Relaxed surfaces of BSi11Nb11Ta (Imm2)

Miller indices refer to the conventional cell with roughly a = 7.4 Å, b = 10.4 Å, c = 9.3 Å. A slab's termination, or an adsorbate's site, needn't be the most stable one. Unless it was free, the lattice is the bulk crystal's, which may come from another functional.

A (231) slab (5 B, 55 Nb, 55 Si and 5 Ta atoms), relaxed in r2SCAN with the first 36 atoms held:
120
Lattice="7.9196 0 0 0.3418 18.5986 0 0 0 25.6608" pbc="T T F"
Si 6.03 13.749 10.744
B 5.822 1.234 10.831
Si 1.952 10.639 10.795
Nb 3.669 12.712 10.799
Si 1.754 4.413 10.877
Si 5.812 7.507 10.854
Si 7.412 1.269 12.339
Si 3.578 4.375 12.401
Si 7.597 7.482 12.417
Si 7.716 13.683 12.411
Si 3.801 16.772 12.406
Nb 2.048 8.591 12.541
Si 3.702 10.668 12.451
Nb 6.072 11.689 12.537
Nb 1.895 2.376 12.582
Ta 5.947 5.463 12.568
Nb 2.215 14.688 12.594
Nb 6.137 17.869 12.588
Nb 5.069 2.302 12.937
Nb 5.225 14.672 13.013
Nb 1.4 17.849 13.038
Nb 5.259 8.639 13.138
Si 7.459 3.503 13.24
Nb 1.257 5.576 13.244
Si 3.617 6.613 13.188
Si 7.648 9.741 13.153
Nb 1.442 11.805 13.167
Si 3.399 0.37 13.299
B 3.752 12.697 13.276
Si 7.603 15.876 13.322
Si 5.341 12.732 14.783
Si 1.507 15.837 14.845
Si 5.185 0.346 14.861
Si 1.289 3.532 14.896
Si 5.304 6.547 14.856
Si 1.388 9.636 14.851
Si 4.374 9.263 7.349
Si 0.251 0.012 7.361
Si 4.234 3.111 7.382
Si 0.462 12.354 7.374
Si 4.496 15.513 7.364
Si 0.32 6.371 7.452
Nb 6.657 4.265 7.908
Nb 2.682 7.374 7.901
Nb 6.832 10.3 7.933
Nb 2.871 13.545 7.906
Nb 6.897 16.662 7.948
Ta 2.649 1.151 7.95
Si 0.282 2.267 7.997
Si 4.276 5.391 8.004
Si 4.404 11.519 8.023
Si 0.521 14.64 7.996
Si 4.555 17.781 8.051
Nb 1.869 4.337 8.311
Nb 5.968 7.432 8.33
B 0.403 8.372 8.307
Nb 1.968 10.403 8.281
Nb 6.048 13.595 8.262
Nb 2.161 16.72 8.286
Nb 5.805 1.264 8.402
Si 1.795 2.255 9.986
Si 5.808 5.313 9.98
Si 1.88 8.413 9.965
Si 5.949 11.52 9.954
Si 2.058 14.619 9.979
Si 6.084 17.817 10.028
Nb 0.218 0.236 10.108
Nb 0.284 6.4 10.147
Nb 4.313 9.507 10.131
Ta 0.45 12.6 10.102
Nb 4.47 15.729 10.12
Nb 4.269 3.221 10.163
Nb 7.296 3.228 10.521
Nb 3.465 6.403 10.538
Nb 7.483 9.492 10.509
Nb 3.448 0.303 10.616
Nb 7.651 15.756 10.598
Si 2.096 16.848 10.792
Nb 7.553 1.456 15.05
Nb 3.642 4.564 15.064
Nb 7.725 7.552 15.081
Nb 3.748 10.722 15.104
Nb 7.754 13.824 15.094
Ta 3.872 16.936 15.087
Nb 3.024 13.822 15.426
Nb 2.847 7.568 15.51
Nb 6.933 10.752 15.507
Nb 2.806 1.493 15.561
Si 5.248 2.581 15.626
Nb 6.927 4.631 15.582
Si 5.441 14.931 15.635
Nb 7.061 16.991 15.553
Si 1.562 18.064 15.637
B 1.346 5.59 15.708
Si 5.323 8.728 15.705
Si 1.42 11.832 15.717
Nb 5.367 12.886 17.347
Nb 5.19 0.403 17.379
Nb 1.203 3.587 17.381
Nb 5.249 6.641 17.376
Ta 1.342 9.751 17.368
Nb 1.416 16.019 17.358
Si 2.83 5.594 17.473
Nb 0.508 6.651 17.643
Nb 0.284 0.376 17.741
Si 6.763 2.483 17.652
Nb 4.401 3.611 17.737
Si 6.887 8.695 17.65
Si 2.962 11.821 17.668
Nb 0.589 12.967 17.744
Si 6.985 15.027 17.713
Nb 4.677 16.08 17.706
Si 3.079 18.022 17.651
Nb 4.505 9.813 17.761
B 6.984 17.123 17.9
Si 3.021 14.113 18.214
Si 2.762 1.678 18.297
Si 6.793 4.747 18.331
Si 2.885 7.83 18.259
Si 6.927 10.969 18.275

A (110) slab (2 B, 22 Nb, 22 Si and 2 Ta atoms), relaxed in r2SCAN with the first 19 atoms held:
48
Lattice="7.9196 0 0 -2.4126 7.5432 0 0 0 26.4431" pbc="T T F"
Si 2.915 4.564 10.962
Si 5.259 0.991 11.537
Nb 1.27 6.491 11.489
Nb 2.87 2.029 11.909
Si -1.1 7.43 11.901
Nb -0.342 1.88 12.49
Si 1.228 3.962 12.518
Nb -1.133 4.96 12.801
Si 5.208 2.89 12.966
Ta 3.558 4.848 13.477
Si 5.07 6.92 13.477
Si 1.189 5.824 13.988
Nb 5.093 0.415 14.153
Si 3.423 2.36 14.436
Nb 1.918 0.23 14.465
Nb 1.082 3.334 15.046
Si 7.435 1.198 15.053
Si -0.635 5.294 15.417
Nb 5.819 3.17 15.465
Si 0.683 4.484 7.432
Ta 6.85 2.667 7.783
Si 4.48 3.418 7.764
Si 6.946 0.019 8.155
Nb 6.073 5.42 8.32
Nb 2.95 5.44 8.615
Si 0.513 6.39 8.821
Nb 4.569 0.925 9.072
Si 2.751 2.816 9.232
Nb 1.325 0.681 9.557
Si 6.924 1.63 10.021
Nb 0.435 3.828 10.035
Nb 5.317 3.729 10.488
B -1.025 5.788 10.492
Nb 4.534 6.616 10.847
Si 3.43 4.133 15.965
Nb 4.954 6.272 16.06
B 5.847 0.72 16.43
Nb 1.936 6.203 16.449
Nb 3.555 1.584 16.835
Si -0.405 7.062 17.189
Nb 0.219 1.404 17.42
Si 1.872 3.405 17.792
Nb -0.54 4.482 17.824
Si 5.783 2.343 18.1
Nb 4.244 4.514 18.27
Nb 3.438 7.317 18.581
Si 5.836 6.504 18.735
Si 1.708 5.421 19.013

A (001) slab (3 B, 33 Nb, 33 Si and 3 Ta atoms), relaxed in r2SCAN with the first 24 atoms held:
72
Lattice="7.3775 0 0 0 10.4511 0 0 0 27.604" pbc="T T F"
Si 1.929 5.226 12.12
Si 5.448 5.226 12.12
Si 1.836 1.738 12.172
Si 5.541 1.738 12.172
Si 1.836 8.713 12.172
Si 5.541 8.713 12.172
Ta 3.689 0 12.781
Nb 3.689 3.447 12.76
Nb 0 3.513 12.755
Nb 0 6.938 12.755
Nb 3.689 7.004 12.76
Nb 0 0 12.879
Nb 1.67 1.687 14.776
Nb 5.707 1.687 14.776
Nb 1.92 5.226 14.768
Nb 5.458 5.226 14.768
Nb 1.67 8.764 14.776
Nb 5.707 8.764 14.776
Si 3.689 0 15.347
Si 3.689 3.363 15.338
Si 3.689 7.088 15.338
Si 0 3.563 15.361
Si 0 6.888 15.361
B 0 0 15.484
Si 1.847 0 7.471
Si 5.531 0 7.471
Si 1.845 3.513 7.469
Si 5.533 3.513 7.469
Si 1.845 6.938 7.469
Si 5.533 6.938 7.469
Nb 0 1.755 8.1
Nb 3.689 1.767 8.102
Ta 0 5.226 8.138
Nb 0 8.696 8.1
Nb 3.689 8.684 8.102
Nb 3.689 5.226 8.293
Nb 1.771 0 10.098
Nb 5.607 0 10.098
Nb 2.009 3.551 10.102
Nb 5.368 3.551 10.102
Nb 2.009 6.9 10.102
Nb 5.368 6.9 10.102
Si 3.689 1.671 10.683
Si 0 1.86 10.65
Si 0 5.226 10.671
Si 0 8.591 10.65
Si 3.689 8.78 10.683
B 3.689 5.226 10.821
Si 1.769 0 16.797
Si 5.609 0 16.797
Si 1.847 3.475 16.851
Si 5.53 3.475 16.851
Si 1.847 6.976 16.851
Si 5.53 6.976 16.851
Nb 3.689 1.706 17.442
Nb 0 1.759 17.438
Nb 3.689 5.226 17.38
Nb 0 8.692 17.438
Nb 3.689 8.745 17.442
Ta 0 5.226 17.497
Nb 1.82 0 19.421
Nb 5.557 0 19.421
Nb 1.939 3.574 19.433
Nb 5.439 3.574 19.433
Nb 1.939 6.877 19.433
Nb 5.439 6.877 19.433
B 3.689 5.226 19.624
Si 0 1.8 20.03
Si 0 8.651 20.03
Si 3.689 1.77 20.086
Si 3.689 8.681 20.086
Si 0 5.226 20.164

A (121) slab (3 B, 33 Nb, 33 Si and 3 Ta atoms), relaxed in r2SCAN with the first 28 atoms held:
72
Lattice="7.9196 0 0 -2.0708 11.7203 0 0 0 26.3338" pbc="T T F"
Nb 3.471 7.437 11.104
Si 5.812 8.587 11.126
Nb 4.286 4.252 11.329
Si 1.868 3.232 11.36
Nb -0.624 4.324 11.742
Si 1.754 5.566 11.793
Nb 0.223 1.308 11.899
Si 5.772 0.291 12.028
B 5.822 2.448 12.411
Nb 3.513 1.553 12.491
Nb 2.048 9.999 12.549
Si -0.322 8.888 12.659
Si -0.272 11.252 12.908
Nb 5.259 10.17 13.123
Ta 5.947 6.946 13.228
Si 3.578 5.846 13.291
Si 3.617 8.199 13.594
Si 7.412 2.796 13.878
Nb 1.895 3.929 13.885
Nb 1.257 7.197 13.865
Nb 5.069 3.931 14.248
Si -0.46 5.169 14.293
Nb 5.796 0.893 14.539
Si 1.388 11.503 14.59
Nb 1.058 0.968 14.983
Si 3.399 2.118 15.005
Si 5.304 8.483 15.239
Nb -0.197 9.503 15.208
Si 4.315 9.633 7.387
Si 6.392 0.25 7.67
Nb -1.126 10.587 7.75
Si 0.284 6.766 8.037
Nb 1.894 10.86 8.121
Nb 2.655 7.853 8.295
B 0.387 8.887 8.498
Si 4.173 3.575 8.617
Nb 5.935 7.998 8.683
Si 4.246 5.931 8.795
Nb 6.599 4.812 8.9
Si 0.157 0.638 9.317
Nb 1.856 4.976 9.301
Ta 2.571 1.699 9.446
Si 0.242 2.949 9.508
Nb 5.735 1.915 9.942
Nb 4.296 10.404 10.026
Si 1.87 9.289 10.11
Nb -0.453 10.454 10.396
Si 1.945 11.66 10.497
Si 5.808 6.257 10.735
Nb 0.27 7.349 10.664
Si 5.3 10.786 15.609
Nb 2.847 9.617 15.659
Si 1.293 5.528 15.843
Nb 3.646 6.592 15.84
Nb -0.969 6.764 16.331
B 1.367 7.706 16.253
Nb -0.392 3.497 16.416
Si 5.081 2.395 16.783
Si 5.196 4.718 16.819
Nb 2.75 3.685 16.872
Ta 3.428 0.389 17.028
Nb 6.636 0.543 17.421
Si -1.009 11.145 17.507
Si 1.141 1.767 17.691
Nb 5.276 9.077 17.679
Nb 0.523 9.141 17.917
Si 2.853 8.108 17.987
Nb 1.243 6.152 18.206
Si 2.918 10.442 18.303
Si 6.808 5.038 18.599
Nb 4.473 6.288 18.576
Si -1.083 7.387 18.973
